Relaxed structures: C2/m CuAl(001) on I41/a BaWO4(001)

4 cells of CuAl(001) on 3 of BaWO4(001), with [010] along [110]; the film is strained by −0.3% and −2.4% in the plane and +1.1% along its normal. The learned potential PET-MAD placed the film on the substrate, for up to three pairs of terminations. DFT then relaxed up to 6 Å on each side of the interface, with the rest of the substrate held and the rest of the film rigid, and the same atoms of each slab alone.

The strained slab of C2/m CuAl(001) alone (60 Al and 60 Cu atoms), relaxed in r2SCAN+rVV10:
120
Lattice="5.609 5.609 0 -11.2181 5.609 0 0 0 28.8" pbc="T T F"
Cu -3.986 3.704 6.625
Cu -9.595 6.509 6.625
Cu -1.181 6.508 6.624
Cu -6.791 9.313 6.625
Cu -1.611 4.133 6.652
Cu -7.22 6.938 6.652
Cu 1.194 6.938 6.652
Cu -4.416 9.743 6.652
Al 2.402 2.924 7.718
Al -3.207 5.729 7.718
Al 5.206 5.729 7.718
Al -0.403 8.533 7.718
Al -2.416 2.135 7.765
Al -8.025 4.939 7.764
Al 0.388 4.939 7.763
Al -5.221 7.744 7.763
Cu -0.001 2.522 7.926
Cu -5.61 5.327 7.925
Cu 2.804 5.327 7.925
Cu -2.805 8.132 7.926
Cu -4.082 3.796 9.181
Cu -1.517 4.043 9.231
Cu -9.691 6.601 9.181
Cu -1.277 6.601 9.181
Cu -7.126 6.848 9.231
Cu 1.288 6.847 9.231
Cu -6.886 9.405 9.181
Cu -4.321 9.652 9.231
Al -0.055 2.585 10.473
Al -5.664 5.389 10.473
Al 2.75 5.389 10.473
Al -2.859 8.194 10.473
Al -2.881 5.399 10.634
Al -8.49 8.204 10.635
Al -0.077 8.204 10.635
Al -5.685 11.008 10.635
Al -2.822 2.547 10.889
Al -8.431 5.352 10.889
Al -0.017 5.352 10.888
Al -5.627 8.156 10.888
Cu -1.364 1.093 12.14
Cu -6.973 3.897 12.14
Cu 1.44 3.897 12.14
Cu -4.168 6.702 12.14
Cu 1.183 1.335 12.223
Cu -4.426 4.14 12.223
Cu 3.988 4.14 12.223
Cu -1.621 6.944 12.223
Cu -2.875 2.595 13.511
Al -0.449 2.973 13.488
Al -2.5 5.024 13.534
Cu -8.484 5.399 13.511
Cu -0.071 5.399 13.511
Al -6.058 5.778 13.488
Al 2.355 5.778 13.488
Al -8.109 7.828 13.534
Al 0.305 7.828 13.534
Cu -5.68 8.204 13.511
Al -3.254 8.582 13.488
Al -5.304 10.633 13.534
Cu -1.326 1.052 14.8
Cu -6.935 3.857 14.8
Cu 1.478 3.857 14.8
Cu -4.131 6.661 14.8
Cu 1.22 1.295 14.88
Cu -4.389 4.1 14.88
Cu 4.025 4.1 14.88
Cu -1.584 6.904 14.88
Al -2.905 2.638 16.117
Al -8.514 5.443 16.117
Al -0.101 5.443 16.117
Al -5.71 8.247 16.117
Al -0.099 2.623 16.346
Al -5.708 5.427 16.346
Al 2.705 5.427 16.346
Al -2.904 8.232 16.346
Al -2.903 5.411 16.579
Al -8.513 8.216 16.579
Al -0.099 8.216 16.579
Al -5.708 11.02 16.579
Cu -1.415 3.945 17.808
Cu -7.024 6.749 17.808
Cu 1.389 6.749 17.808
Cu -4.22 9.554 17.808
Cu -1.681 1.401 17.854
Cu -7.29 4.205 17.854
Cu 1.124 4.205 17.854
Cu -4.485 7.01 17.854
Cu -2.94 5.465 19.117
Cu -8.55 8.269 19.117
Cu -0.136 8.269 19.117
Cu -5.745 11.074 19.117
Al 0.247 2.279 19.193
Al -3.317 3.04 19.16
Al -5.362 5.083 19.193
Al 3.051 5.083 19.193
Al -8.926 5.844 19.16
Al -0.512 5.844 19.16
Al -2.558 7.888 19.193
Al -6.121 8.649 19.16
Cu -1.665 1.386 20.506
Cu -1.398 3.925 20.47
Cu -7.274 4.191 20.506
Cu 1.139 4.191 20.506
Cu -7.007 6.73 20.47
Cu 1.407 6.73 20.47
Cu -4.47 6.995 20.506
Cu -4.202 9.534 20.47
Al -2.934 5.455 21.686
Al -8.543 8.26 21.686
Al -0.13 8.26 21.686
Al -5.739 11.064 21.686
Al -0.081 2.602 22.129
Al -3.001 2.725 22.126
Al -5.69 5.407 22.129
Al 2.723 5.407 22.129
Al -8.61 5.529 22.126
Al -0.197 5.529 22.126
Al -2.886 8.211 22.129
Al -5.806 8.334 22.126
